Relaxed structures from a DFT study of the etch step (*O)3Si(CH3) + HF(g) + NH3(g) → (*O)2SiF(CH3) + *OH + NH3(g) (HF breaking the Si-O back bond, with NH3 as the proton's relay) on amorphous SiO2 with 4.1 Si-CH3 per nm²

They can include metastable forms, forms that only their symmetry keeps from distorting, and reference structures, such as a clean host or a free molecule. Many lattices were held, and may come from another functional. Learned potentials proposed many of the starting structures, and made any amorphous part.

A slab (6 C, 1 F, 28 H, 1 N, 54 O and 29 Si atoms), relaxed in r2SCAN+rVV10 with the first 34 atoms held:
119
Lattice="12.0481 0 0 -0.1842 12.0409 0 0 0 25" pbc="T T F"
H 6.495 8.504 6
H 1.397 2.37 6.221
H 5.891 4.253 6.189
H 11.44 11.547 6.235
O 0.269 11.591 6.618
O 0.771 2.226 6.933
O 8.161 3.645 7.092
H 10.633 4.226 7.212
Si 6.606 3.958 7.436
Si 6.571 8.685 7.449
Si 0.771 0.764 7.654
O 7.192 10.182 7.744
H 2.94 4.14 7.884
Si 9.444 3.98 8.027
O 5.941 2.668 8.148
O 7.549 7.546 8.092
O 5.076 8.57 8.086
O 2.237 0.405 8.21
O 6.488 5.182 8.481
O 9.145 0.083 8.704
O 11.695 0.874 8.784
O 9.067 5.368 8.81
O 3.884 10.753 8.875
O 9.703 2.679 8.951
Si 7.654 6.183 8.968
Si 7.948 10.878 9.001
Si 3.326 0.06 9.347
Si 10.2 1.178 9.301
Si 4.285 9.267 9.312
O 8.806 9.659 9.647
O 2.968 8.441 9.835
O 6.863 11.426 10.101
O 5.329 9.28 10.562
O 2.308 11.819 10.685
Si 2.999 4.302 9.333
O 2.994 5.897 9.471
O 4.47 1.163 9.659
Si 5.357 2.518 9.667
O 4.367 3.744 9.988
O 1.779 3.624 10.166
O 7.327 6.457 10.526
Si 2.856 7.027 10.586
O 6.514 2.621 10.814
O 10.33 1.084 10.902
Si 9.217 9.483 11.206
O 1.425 6.817 11.322
O 10.692 10.055 11.446
O 11.707 3.27 11.578
O 4.152 7.024 11.577
Si 1.279 3.335 11.683
O 9.043 7.971 11.718
Si 7.102 11.454 11.712
O 9.014 3.143 11.822
Si 10.437 2.335 11.932
Si 4.983 8.394 11.915
Si 7.569 2.406 12.029
Si 7.705 7.081 11.966
Si 2.023 0.316 12.132
O 7.922 0.837 12.068
O 8.194 10.349 12.099
O 1.972 1.951 12.216
O 0.334 11.857 12.358
O 6.426 7.959 12.516
O 1.657 4.594 12.672
O 5.878 11.219 12.744
Si 1.166 6.154 12.785
O 3.966 9.241 12.847
Si 11.448 10.615 12.757
O 8.06 5.976 13.065
O 0.319 9.36 13.203
O 2.787 11.655 13.249
O 10.733 1.775 13.406
O 11.705 6.213 13.389
O 7.043 2.724 13.537
O 1.94 7.195 13.79
Si 3.376 10.297 13.932
O 10.412 11.2 13.881
H 10.383 4.3 14.183
H 8.912 3.429 14.338
Si 1.152 8.54 14.322
Si 5.985 11.195 14.405
Si 10.311 0.666 14.51
Si 8.556 5.833 14.627
H 7.115 9.081 14.732
H 8.311 10.376 14.742
O 8.747 0.967 14.847
C 9.468 4.239 14.776
O 6.199 0.674 14.93
Si 7.338 1.816 14.9
O 2.259 9.57 14.865
O 4.561 10.65 14.946
Si 11.324 6.61 14.963
O 9.734 6.952 14.963
C 7.308 10.104 15.064
O 0.045 8.018 15.383
H 6.289 5.43 15.454
H 6.71 7.134 15.575
H 0.023 4.357 15.701
C 7.096 6.12 15.715
H 0.345 0.738 15.8
H 9.732 4.002 15.806
C 11.329 0.856 16.027
C -0.056 5.352 16.14
H 7.252 10.132 16.158
H 0.948 5.671 16.435
H 11.183 1.841 16.479
C 7.114 2.752 16.462
H 6.097 3.154 16.49
H 7.809 3.562 16.666
H 9.22 8.575 16.739
H 11.064 0.101 16.773
H 7.354 5.987 16.768
H 11.377 5.287 17.042
H 7.19 2.025 17.277
H 10.753 8.558 17.268
N 9.795 8.368 17.551
H 9.563 6.881 17.877
F 9.401 5.907 18.024
H 9.55 9.012 18.294

A slab (6 C, 1 F, 28 H, 1 N, 54 O and 29 Si atoms), relaxed in r2SCAN+rVV10 with the first 34 atoms held:
119
Lattice="12.0481 0 0 -0.1842 12.0409 0 0 0 25" pbc="T T F"
H 6.495 8.504 6
H 1.397 2.37 6.221
H 5.891 4.253 6.189
H 11.44 11.547 6.235
O 0.269 11.591 6.618
O 0.771 2.226 6.933
O 8.161 3.645 7.092
H 10.633 4.226 7.212
Si 6.606 3.958 7.436
Si 6.571 8.685 7.449
Si 0.771 0.764 7.654
O 7.192 10.182 7.744
H 2.94 4.14 7.884
Si 9.444 3.98 8.027
O 5.941 2.668 8.148
O 7.549 7.546 8.092
O 5.076 8.57 8.086
O 2.237 0.405 8.21
O 6.488 5.182 8.481
O 9.145 0.083 8.704
O 11.695 0.874 8.784
O 9.067 5.368 8.81
O 3.884 10.753 8.875
O 9.703 2.679 8.951
Si 7.654 6.183 8.968
Si 7.948 10.878 9.001
Si 3.326 0.06 9.347
Si 10.2 1.178 9.301
Si 4.285 9.267 9.312
O 8.806 9.659 9.647
O 2.968 8.441 9.835
O 6.863 11.426 10.101
O 5.329 9.28 10.562
O 2.308 11.819 10.685
Si 2.996 4.308 9.336
O 2.976 5.901 9.487
O 4.469 1.165 9.661
Si 5.355 2.521 9.667
O 4.371 3.752 9.986
O 1.784 3.613 10.165
O 7.315 6.459 10.52
Si 2.834 7.032 10.606
O 6.511 2.617 10.822
O 10.339 1.083 10.899
Si 9.213 9.483 11.209
O 1.413 6.819 11.355
O 10.686 10.054 11.472
O 11.708 3.285 11.572
O 4.145 7.031 11.582
Si 1.281 3.352 11.687
O 9.035 7.971 11.712
Si 7.107 11.466 11.707
O 9.023 3.147 11.81
Si 10.447 2.341 11.916
Si 4.984 8.392 11.912
Si 7.582 2.408 12.023
Si 7.7 7.078 11.957
Si 2.024 0.321 12.13
O 7.947 0.841 12.063
O 8.186 10.349 12.103
O 1.954 1.952 12.218
O 0.349 11.827 12.383
O 6.426 7.957 12.517
O 1.662 4.599 12.676
O 5.877 11.272 12.74
Si 1.165 6.167 12.844
Si 11.47 10.58 12.779
O 4 9.268 12.851
O 8.053 5.959 13.041
O 0.314 9.32 13.235
O 2.812 11.683 13.241
O 10.749 1.756 13.382
O 7.081 2.717 13.544
O 11.777 6.276 13.546
O 2.049 7.208 13.775
Si 3.388 10.319 13.923
O 10.449 11.171 13.934
H 10.45 4.335 14.089
H 8.987 3.428 14.293
Si 1.209 8.502 14.322
Si 5.979 11.228 14.393
Si 10.357 0.668 14.503
Si 8.646 5.845 14.569
H 7.11 9.094 14.641
C 9.552 4.247 14.704
H 8.29 10.414 14.682
O 2.275 9.596 14.845
O 8.795 0.954 14.871
Si 7.392 1.819 14.904
O 9.796 6.969 14.872
O 4.562 10.693 14.948
O 6.246 0.686 14.967
C 7.3 10.104 15.013
H 0.412 4.309 15.19
Si 11.377 6.591 15.267
H 6.392 5.425 15.482
O 0.191 8.017 15.468
H 6.815 7.127 15.585
H 9.861 4.007 15.722
C 7.209 6.114 15.71
H 0.412 0.698 15.761
C 0.242 5.091 15.93
C 11.412 0.909 15.993
H 9.186 9.146 16.122
H 7.23 10.105 16.107
H 1.223 5.467 16.247
H 10.8 9.493 16.152
H 11.348 1.943 16.342
C 7.208 2.772 16.463
H 6.204 3.202 16.506
H 7.931 3.565 16.628
N 10.012 9.174 16.721
H 11.115 0.261 16.823
H 11.821 4.664 16.817
H 7.489 5.987 16.76
F 10.812 6.854 17.041
H 10.292 8.14 17.001
H 7.287 2.055 17.287
H 9.86 9.794 17.509

A slab (6 C, 1 F, 28 H, 1 N, 54 O and 29 Si atoms), relaxed in r2SCAN+rVV10 with the first 34 atoms held:
119
Lattice="12.0481 0 0 -0.1842 12.0409 0 0 0 25" pbc="T T F"
H 6.495 8.504 6
H 1.397 2.37 6.221
H 5.891 4.253 6.189
H 11.44 11.547 6.235
O 0.269 11.591 6.618
O 0.771 2.226 6.933
O 8.161 3.645 7.092
H 10.633 4.226 7.212
Si 6.606 3.958 7.436
Si 6.571 8.685 7.449
Si 0.771 0.764 7.654
O 7.192 10.182 7.744
H 2.94 4.14 7.884
Si 9.444 3.98 8.027
O 5.941 2.668 8.148
O 7.549 7.546 8.092
O 5.076 8.57 8.086
O 2.237 0.405 8.21
O 6.488 5.182 8.481
O 9.145 0.083 8.704
O 11.695 0.874 8.784
O 9.067 5.368 8.81
O 3.884 10.753 8.875
O 9.703 2.679 8.951
Si 7.654 6.183 8.968
Si 7.948 10.878 9.001
Si 3.326 0.06 9.347
Si 10.2 1.178 9.301
Si 4.285 9.267 9.312
O 8.806 9.659 9.647
O 2.968 8.441 9.835
O 6.863 11.426 10.101
O 5.329 9.28 10.562
O 2.308 11.819 10.685
Si 2.995 4.304 9.335
O 2.972 5.897 9.486
O 4.469 1.165 9.662
Si 5.354 2.522 9.666
O 4.371 3.752 9.986
O 1.786 3.592 10.154
O 7.319 6.455 10.522
Si 2.831 7.03 10.603
O 6.518 2.62 10.812
O 10.346 1.088 10.9
Si 9.208 9.487 11.212
O 1.409 6.813 11.348
O 10.679 10.055 11.496
O 11.714 3.292 11.578
O 4.146 7.028 11.575
Si 1.29 3.345 11.681
O 9.032 7.976 11.714
Si 7.101 11.474 11.708
O 9.028 3.151 11.811
Si 10.453 2.348 11.916
Si 4.984 8.388 11.911
Si 7.584 2.416 12.017
Si 7.702 7.078 11.957
Si 2.024 0.308 12.135
O 7.947 0.848 12.062
O 8.178 10.354 12.103
O 1.939 1.937 12.217
O 0.361 11.787 12.417
O 6.426 7.952 12.516
O 1.702 4.592 12.654
O 5.864 11.29 12.733
Si 1.184 6.154 12.842
Si 11.456 10.564 12.814
O 4.008 9.265 12.854
O 8.067 5.969 13.047
O 2.824 11.679 13.236
O 0.221 9.282 13.34
O 10.755 1.757 13.383
O 7.071 2.739 13.53
O 11.817 6.234 13.574
O 2.076 7.215 13.743
Si 3.386 10.313 13.922
O 10.424 11.184 13.961
H 10.454 4.328 14.083
H 8.974 3.454 14.316
Si 1.213 8.464 14.351
Si 5.958 11.25 14.388
Si 10.331 0.697 14.515
Si 8.68 5.87 14.567
H 7.092 9.124 14.624
H 8.264 10.443 14.644
C 9.564 4.263 14.712
O 9.865 6.977 14.837
O 2.264 9.593 14.831
O 8.768 0.984 14.861
Si 7.361 1.847 14.895
O 6.216 0.712 14.953
C 7.284 10.134 14.995
O 4.551 10.7 14.951
H 0.397 4.166 15.097
Si 11.444 6.492 15.352
H 6.436 5.514 15.53
O 0.291 7.911 15.543
H 10.207 9.983 15.542
H 6.905 7.204 15.619
H 9.88 4.027 15.73
C 7.277 6.181 15.735
H 9.736 8.359 15.689
H 0.36 0.7 15.814
C 0.354 4.949 15.854
C 11.355 0.907 16.027
H 1.384 5.288 16.024
H 7.243 10.126 16.089
N 10.054 9.227 16.222
H 11.284 1.932 16.399
C 7.168 2.806 16.447
H 6.17 3.252 16.471
H 7.9 3.59 16.619
H 10.946 8.934 16.633
H 11.04 0.241 16.836
H 0 4.531 16.799
H 7.581 6.05 16.778
H 9.375 9.499 16.925
F 10.852 6.672 16.955
H 7.222 2.094 17.276

A slab (6 C, 1 F, 28 H, 1 N, 54 O and 29 Si atoms), relaxed in r2SCAN+rVV10 with the first 34 atoms held:
119
Lattice="12.0481 0 0 -0.1842 12.0409 0 0 0 25" pbc="T T F"
H 6.495 8.504 6
H 1.397 2.37 6.221
H 5.891 4.253 6.189
H 11.44 11.547 6.235
O 0.269 11.591 6.618
O 0.771 2.226 6.933
O 8.161 3.645 7.092
H 10.633 4.226 7.212
Si 6.606 3.958 7.436
Si 6.571 8.685 7.449
Si 0.771 0.764 7.654
O 7.192 10.182 7.744
H 2.94 4.14 7.884
Si 9.444 3.98 8.027
O 5.941 2.668 8.148
O 7.549 7.546 8.092
O 5.076 8.57 8.086
O 2.237 0.405 8.21
O 6.488 5.182 8.481
O 9.145 0.083 8.704
O 11.695 0.874 8.784
O 9.067 5.368 8.81
O 3.884 10.753 8.875
O 9.703 2.679 8.951
Si 7.654 6.183 8.968
Si 7.948 10.878 9.001
Si 3.326 0.06 9.347
Si 10.2 1.178 9.301
Si 4.285 9.267 9.312
O 8.806 9.659 9.647
O 2.968 8.441 9.835
O 6.863 11.426 10.101
O 5.329 9.28 10.562
O 2.308 11.819 10.685
Si 2.994 4.293 9.335
O 2.931 5.884 9.511
O 4.465 1.171 9.662
Si 5.358 2.523 9.667
O 4.374 3.758 9.985
O 1.792 3.552 10.142
O 7.262 6.469 10.499
Si 2.818 7.036 10.608
O 6.521 2.625 10.81
O 10.375 1.11 10.903
Si 9.217 9.455 11.212
O 1.384 6.808 11.375
O 10.708 9.965 11.543
O 11.717 3.339 11.59
O 4.121 7.039 11.591
Si 1.293 3.32 11.668
O 9.007 7.934 11.667
Si 7.125 11.468 11.711
O 9.031 3.16 11.809
Si 10.459 2.372 11.924
Si 7.662 7.065 11.941
Si 4.978 8.401 11.913
Si 7.586 2.424 12.019
Si 2.033 0.278 12.148
O 7.952 0.855 12.054
O 8.214 10.357 12.093
O 1.886 1.904 12.225
O 6.413 7.971 12.517
O 0.428 11.651 12.476
O 1.787 4.571 12.623
O 3.989 9.284 12.835
O 5.91 11.255 12.754
Si 1.289 6.119 12.857
Si 11.424 10.51 12.886
O 7.946 5.892 12.982
O 2.907 11.736 13.231
O 10.781 1.797 13.39
O 7.063 2.754 13.523
O 0.102 9.208 13.534
O 2.099 7.267 13.719
O -0.034 5.997 13.833
Si 3.443 10.361 13.912
O 10.391 11.23 13.937
H 10.373 4.579 14.212
H 8.917 3.648 14.306
Si 1.263 8.507 14.42
Si 6.031 11.235 14.414
Si 10.335 0.724 14.514
Si 8.428 5.996 14.561
O 9.271 7.384 14.638
H 8.348 10.42 14.708
C 9.449 4.463 14.78
H 7.172 9.126 14.781
O 2.286 9.673 14.812
O 6.232 0.717 14.938
O 8.782 1.053 14.857
Si 7.358 1.871 14.893
O 4.611 10.677 14.954
C 7.357 10.162 15.07
H 6.223 5.253 15.396
H 6.361 7.012 15.387
Si 0.195 6.21 15.47
H 9.426 7.905 15.469
H 2.419 5.15 15.619
C 6.898 6.085 15.612
O 0.581 7.788 15.709
H 0.371 0.752 15.808
H 9.693 4.196 15.806
H 1.113 3.989 15.879
C 11.361 0.925 16.027
H 10.228 9.85 15.976
C 1.442 5.011 16.089
H 7.339 10.221 16.164
H 11.255 1.937 16.43
F 10.965 6.016 16.385
C 7.134 2.8 16.461
H 6.095 3.13 16.539
H 7.781 3.659 16.61
N 10.044 9.088 16.622
H 7.119 6.078 16.684
H 11.064 0.221 16.809
H 10.943 8.761 16.96
H 1.565 5.114 17.17
H 7.308 2.087 17.273
H 9.52 9.465 17.403

A slab (6 C, 1 F, 28 H, 1 N, 54 O and 29 Si atoms), relaxed in r2SCAN+rVV10 with the first 34 atoms held:
119
Lattice="12.0481 0 0 -0.1842 12.0409 0 0 0 25" pbc="T T F"
H 6.495 8.504 6
H 1.397 2.37 6.221
H 5.891 4.253 6.189
H 11.44 11.547 6.235
O 0.269 11.591 6.618
O 0.771 2.226 6.933
O 8.161 3.645 7.092
H 10.633 4.226 7.212
Si 6.606 3.958 7.436
Si 6.571 8.685 7.449
Si 0.771 0.764 7.654
O 7.192 10.182 7.744
H 2.94 4.14 7.884
Si 9.444 3.98 8.027
O 5.941 2.668 8.148
O 7.549 7.546 8.092
O 5.076 8.57 8.086
O 2.237 0.405 8.21
O 6.488 5.182 8.481
O 9.145 0.083 8.704
O 11.695 0.874 8.784
O 9.067 5.368 8.81
O 3.884 10.753 8.875
O 9.703 2.679 8.951
Si 7.654 6.183 8.968
Si 7.948 10.878 9.001
Si 3.326 0.06 9.347
Si 10.2 1.178 9.301
Si 4.285 9.267 9.312
O 8.806 9.659 9.647
O 2.968 8.441 9.835
O 6.863 11.426 10.101
O 5.329 9.28 10.562
O 2.308 11.819 10.685
Si 3 4.302 9.333
O 2.997 5.898 9.47
O 4.47 1.163 9.659
Si 5.358 2.517 9.668
O 4.368 3.744 9.989
O 1.78 3.626 10.167
O 7.325 6.456 10.526
Si 2.858 7.027 10.586
O 6.514 2.619 10.817
O 10.33 1.083 10.902
Si 9.216 9.481 11.206
O 1.426 6.816 11.321
O 10.693 10.048 11.442
O 11.707 3.268 11.579
O 4.151 7.025 11.578
Si 1.279 3.336 11.684
O 9.041 7.969 11.717
Si 7.103 11.454 11.713
O 9.015 3.141 11.823
Si 10.438 2.332 11.933
Si 4.983 8.395 11.915
Si 7.571 2.404 12.031
Si 7.702 7.08 11.965
Si 2.021 0.317 12.13
O 7.926 0.835 12.069
O 8.194 10.348 12.099
O 1.973 1.952 12.216
O 0.33 11.86 12.351
O 6.424 7.959 12.516
O 1.655 4.594 12.674
Si 11.452 10.612 12.749
O 5.879 11.223 12.746
Si 1.166 6.155 12.783
O 3.967 9.244 12.849
O 8.054 5.973 13.064
O 0.334 9.364 13.189
O 2.782 11.656 13.251
O 10.736 1.77 13.407
O 11.704 6.222 13.382
O 7.05 2.718 13.542
O 1.942 7.194 13.79
Si 3.376 10.299 13.933
O 10.414 11.191 13.875
H 10.389 4.309 14.171
H 8.924 3.428 14.332
Si 1.156 8.543 14.316
Si 5.986 11.194 14.406
Si 10.32 0.657 14.508
Si 8.556 5.831 14.625
H 7.107 9.072 14.72
H 8.307 10.364 14.75
C 9.477 4.242 14.767
O 6.21 0.67 14.94
O 8.758 0.961 14.854
Si 7.35 1.812 14.904
O 2.262 9.569 14.866
O 4.558 10.658 14.946
Si 11.32 6.62 14.956
O 9.729 6.957 14.953
C 7.301 10.091 15.063
O 0.039 8.031 15.371
H 6.293 5.419 15.458
H 6.711 7.123 15.586
H 0.025 4.371 15.708
C 7.099 6.109 15.719
H 0.365 0.699 15.778
H 9.748 4.004 15.796
C 11.353 0.828 16.018
C -0.051 5.371 16.136
H 7.236 10.109 16.157
H 0.955 5.694 16.42
H 11.224 1.811 16.478
C 7.134 2.752 16.465
H 6.121 3.163 16.494
H 7.837 3.557 16.663
H 9.242 8.683 16.658
H 11.087 0.071 16.761
H 7.363 5.973 16.77
H 11.388 5.319 17.042
H 10.761 8.671 17.229
H 7.207 2.028 17.283
N 9.795 8.489 17.488
H 9.57 7.005 17.832
F 9.424 6.03 17.996
H 9.53 9.145 18.214

A slab (6 C, 1 F, 28 H, 1 N, 54 O and 29 Si atoms), relaxed in r2SCAN+rVV10 with the first 34 atoms held:
119
Lattice="12.0481 0 0 -0.1842 12.0409 0 0 0 25" pbc="T T F"
H 6.495 8.504 6
H 1.397 2.37 6.221
H 5.891 4.253 6.189
H 11.44 11.547 6.235
O 0.269 11.591 6.618
O 0.771 2.226 6.933
O 8.161 3.645 7.092
H 10.633 4.226 7.212
Si 6.606 3.958 7.436
Si 6.571 8.685 7.449
Si 0.771 0.764 7.654
O 7.192 10.182 7.744
H 2.94 4.14 7.884
Si 9.444 3.98 8.027
O 5.941 2.668 8.148
O 7.549 7.546 8.092
O 5.076 8.57 8.086
O 2.237 0.405 8.21
O 6.488 5.182 8.481
O 9.145 0.083 8.704
O 11.695 0.874 8.784
O 9.067 5.368 8.81
O 3.884 10.753 8.875
O 9.703 2.679 8.951
Si 7.654 6.183 8.968
Si 7.948 10.878 9.001
Si 3.326 0.06 9.347
Si 10.2 1.178 9.301
Si 4.285 9.267 9.312
O 8.806 9.659 9.647
O 2.968 8.441 9.835
O 6.863 11.426 10.101
O 5.329 9.28 10.562
O 2.308 11.819 10.685
Si 3.001 4.303 9.334
O 2.996 5.898 9.472
O 4.47 1.163 9.659
Si 5.359 2.517 9.668
O 4.369 3.744 9.989
O 1.781 3.627 10.168
O 7.326 6.455 10.526
Si 2.856 7.027 10.588
O 6.515 2.618 10.817
O 10.332 1.085 10.902
Si 9.216 9.482 11.206
O 1.425 6.814 11.324
O 10.692 10.052 11.442
O 11.709 3.27 11.58
O 4.15 7.026 11.581
Si 1.281 3.338 11.685
O 9.042 7.97 11.716
Si 7.103 11.455 11.712
O 9.017 3.142 11.823
Si 10.439 2.333 11.933
Si 4.983 8.396 11.915
Si 7.573 2.405 12.031
Si 7.703 7.08 11.965
Si 2.023 0.32 12.13
O 7.928 0.836 12.069
O 8.193 10.348 12.099
O 1.976 1.954 12.216
O 0.331 11.865 12.351
O 6.425 7.96 12.515
O 1.657 4.595 12.677
Si 11.455 10.615 12.747
O 5.878 11.228 12.744
Si 1.168 6.156 12.79
O 3.97 9.246 12.849
O 8.056 5.977 13.067
O 0.341 9.367 13.181
O 2.785 11.66 13.25
O 10.735 1.773 13.408
O 11.711 6.22 13.398
O 7.053 2.719 13.541
O 1.948 7.199 13.789
Si 3.379 10.304 13.931
O 10.418 11.192 13.876
H 10.388 4.321 14.18
H 8.917 3.449 14.341
Si 1.162 8.548 14.31
Si 5.987 11.197 14.404
Si 10.322 0.658 14.509
Si 8.558 5.852 14.63
H 7.105 9.071 14.698
H 8.307 10.36 14.737
C 9.475 4.259 14.778
O 6.214 0.671 14.94
O 8.761 0.964 14.857
Si 7.352 1.814 14.904
O 9.73 6.981 14.944
O 2.264 9.576 14.864
O 4.56 10.662 14.946
Si 11.317 6.636 14.966
C 7.301 10.086 15.05
O 0.044 8.046 15.367
H 6.291 5.449 15.457
H 6.721 7.15 15.591
H 0.037 4.4 15.734
C 7.101 6.133 15.72
H 0.364 0.69 15.782
H 9.747 4.014 15.804
C 11.353 0.827 16.021
H 7.235 10.094 16.144
C -0.075 5.395 16.168
H 11.23 1.814 16.475
C 7.129 2.756 16.463
H 6.115 3.167 16.489
H 0.912 5.736 16.496
H 9.27 8.969 16.574
H 7.828 3.564 16.659
H 11.08 0.076 16.767
H 7.366 6 16.772
H 11.329 5.328 17.049
H 10.821 8.874 17.051
H 7.201 2.034 17.283
N 9.864 8.763 17.373
H 9.598 7.3 17.782
F 9.438 6.339 17.992
H 9.684 9.453 18.093

A slab (6 C, 1 F, 28 H, 1 N, 54 O and 29 Si atoms), relaxed in r2SCAN+rVV10 with the first 34 atoms held:
119
Lattice="12.0481 0 0 -0.1842 12.0409 0 0 0 25" pbc="T T F"
H 6.495 8.504 6
H 1.397 2.37 6.221
H 5.891 4.253 6.189
H 11.44 11.547 6.235
O 0.269 11.591 6.618
O 0.771 2.226 6.933
O 8.161 3.645 7.092
H 10.633 4.226 7.212
Si 6.606 3.958 7.436
Si 6.571 8.685 7.449
Si 0.771 0.764 7.654
O 7.192 10.182 7.744
H 2.94 4.14 7.884
Si 9.444 3.98 8.027
O 5.941 2.668 8.148
O 7.549 7.546 8.092
O 5.076 8.57 8.086
O 2.237 0.405 8.21
O 6.488 5.182 8.481
O 9.145 0.083 8.704
O 11.695 0.874 8.784
O 9.067 5.368 8.81
O 3.884 10.753 8.875
O 9.703 2.679 8.951
Si 7.654 6.183 8.968
Si 7.948 10.878 9.001
Si 3.326 0.06 9.347
Si 10.2 1.178 9.301
Si 4.285 9.267 9.312
O 8.806 9.659 9.647
O 2.968 8.441 9.835
O 6.863 11.426 10.101
O 5.329 9.28 10.562
O 2.308 11.819 10.685
Si 2.999 4.305 9.335
O 2.986 5.899 9.482
O 4.467 1.165 9.657
Si 5.355 2.517 9.666
O 4.371 3.748 9.987
O 1.783 3.623 10.168
O 7.331 6.451 10.529
Si 2.846 7.031 10.597
O 6.511 2.606 10.815
O 10.338 1.091 10.901
Si 9.222 9.482 11.204
O 1.417 6.82 11.34
O 10.697 10.054 11.442
O 11.709 3.283 11.578
O 4.144 7.03 11.586
Si 1.282 3.344 11.687
O 9.049 7.969 11.71
Si 7.109 11.455 11.711
O 9.01 3.152 11.797
Si 10.435 2.35 11.92
Si 4.983 8.396 11.916
Si 7.578 2.398 12.019
Si 7.709 7.085 11.965
Si 2.025 0.322 12.131
O 7.946 0.832 12.071
O 8.194 10.342 12.097
O 1.971 1.957 12.218
O 0.336 11.863 12.364
O 6.426 7.959 12.512
O 1.662 4.6 12.679
O 5.884 11.236 12.743
Si 1.17 6.161 12.811
Si 11.448 10.618 12.755
O 3.978 9.254 12.85
O 8.068 5.995 13.079
O 0.318 9.368 13.212
O 2.795 11.67 13.248
O 10.706 1.8 13.401
O 7.064 2.709 13.531
O 11.727 6.202 13.458
O 1.958 7.213 13.794
Si 3.386 10.312 13.931
O 10.395 11.216 13.857
H 10.383 4.321 14.21
H 8.891 3.48 14.294
Si 1.162 8.553 14.331
Si 6.002 11.191 14.402
Si 10.34 0.679 14.507
Si 8.569 5.864 14.64
H 7.144 9.076 14.645
H 8.328 10.369 14.735
C 9.455 4.256 14.783
O 6.245 0.663 14.947
O 8.79 0.994 14.938
Si 7.359 1.827 14.907
O 2.269 9.59 14.863
O 4.57 10.67 14.946
Si 11.325 6.645 15.023
O 9.736 6.98 14.997
C 7.321 10.082 15.032
H 6.238 5.617 15.386
O 0.074 8.038 15.404
H 0.452 0.826 15.59
C 7.11 6.179 15.728
H 6.851 7.241 15.697
H 9.696 3.96 15.804
H 0.013 4.406 15.822
C 11.466 0.831 15.951
H 7.263 10.04 16.125
H 6.212 3.49 16.244
C 11.921 5.399 16.253
C 7.058 2.822 16.423
H 11.302 1.754 16.513
H 0.836 5.739 16.642
H 11.182 12.02 16.63
H 7.898 3.404 16.794
H 7.311 5.915 16.769
H 11.239 5.288 17.1
H 6.745 2.13 17.21
H 8.843 0.505 17.264
F 9.949 3.167 18.058
N 9.043 0.793 18.219
H 9.593 2.247 18.159
H 9.714 0.137 18.604
H 8.187 0.706 18.756

A slab (6 C, 1 F, 28 H, 1 N, 54 O and 29 Si atoms), relaxed in r2SCAN+rVV10 with the first 34 atoms held:
119
Lattice="12.0481 0 0 -0.1842 12.0409 0 0 0 25" pbc="T T F"
H 6.495 8.504 6
H 1.397 2.37 6.221
H 5.891 4.253 6.189
H 11.44 11.547 6.235
O 0.269 11.591 6.618
O 0.771 2.226 6.933
O 8.161 3.645 7.092
H 10.633 4.226 7.212
Si 6.606 3.958 7.436
Si 6.571 8.685 7.449
Si 0.771 0.764 7.654
O 7.192 10.182 7.744
H 2.94 4.14 7.884
Si 9.444 3.98 8.027
O 5.941 2.668 8.148
O 7.549 7.546 8.092
O 5.076 8.57 8.086
O 2.237 0.405 8.21
O 6.488 5.182 8.481
O 9.145 0.083 8.704
O 11.695 0.874 8.784
O 9.067 5.368 8.81
O 3.884 10.753 8.875
O 9.703 2.679 8.951
Si 7.654 6.183 8.968
Si 7.948 10.878 9.001
Si 3.326 0.06 9.347
Si 10.2 1.178 9.301
Si 4.285 9.267 9.312
O 8.806 9.659 9.647
O 2.968 8.441 9.835
O 6.863 11.426 10.101
O 5.329 9.28 10.562
O 2.308 11.819 10.685
Si 3 4.303 9.334
O 2.996 5.898 9.471
O 4.47 1.163 9.659
Si 5.358 2.517 9.667
O 4.368 3.744 9.988
O 1.78 3.626 10.167
O 7.324 6.457 10.525
Si 2.857 7.027 10.587
O 6.515 2.619 10.815
O 10.331 1.085 10.902
Si 9.216 9.482 11.206
O 1.425 6.817 11.323
O 10.693 10.052 11.443
O 11.707 3.27 11.579
O 4.151 7.025 11.579
Si 1.279 3.337 11.684
O 9.042 7.97 11.717
Si 7.102 11.455 11.712
O 9.015 3.142 11.823
Si 10.437 2.334 11.933
Si 4.983 8.396 11.916
Si 7.57 2.405 12.03
Si 7.702 7.082 11.964
Si 2.022 0.318 12.131
O 7.925 0.836 12.069
O 8.193 10.348 12.099
O 1.974 1.953 12.216
O 0.332 11.861 12.354
O 6.425 7.96 12.516
O 1.655 4.595 12.675
O 5.878 11.224 12.745
Si 1.165 6.156 12.786
O 3.966 9.244 12.848
Si 11.451 10.615 12.751
O 8.056 5.974 13.061
O 0.329 9.364 13.192
O 2.785 11.657 13.25
O 10.734 1.774 13.407
O 11.704 6.219 13.388
O 7.047 2.72 13.539
O 1.94 7.196 13.792
Si 3.376 10.3 13.933
O 10.413 11.196 13.876
H 10.381 4.312 14.182
H 8.913 3.436 14.338
Si 1.153 8.544 14.318
Si 5.985 11.196 14.405
Si 10.317 0.662 14.51
Si 8.552 5.84 14.624
H 7.105 9.076 14.731
H 8.31 10.363 14.729
C 9.467 4.248 14.776
O 6.206 0.672 14.937
O 8.754 0.966 14.854
Si 7.345 1.815 14.903
O 2.26 9.571 14.866
O 4.56 10.655 14.946
Si 11.316 6.622 14.959
O 9.727 6.963 14.954
C 7.307 10.098 15.059
H 6.277 5.456 15.432
O 0.038 8.032 15.374
H 6.716 7.153 15.574
H 0.019 4.376 15.715
C 7.09 6.134 15.707
H 0.357 0.69 15.79
H 9.733 4.01 15.806
C 11.346 0.838 16.022
C -0.066 5.374 16.147
H 7.257 10.131 16.153
H 0.934 5.699 16.446
H 11.229 1.829 16.468
C 7.123 2.757 16.462
H 6.095 3.129 16.503
H 7.796 3.59 16.642
H 9.159 8.657 16.711
H 11.063 0.096 16.774
H 7.338 5.989 16.761
H 11.361 5.314 17.045
H 10.713 8.641 17.179
H 7.238 2.046 17.286
N 9.766 8.461 17.502
H 9.556 6.982 17.87
F 9.412 6.011 18.051
H 9.552 9.118 18.244
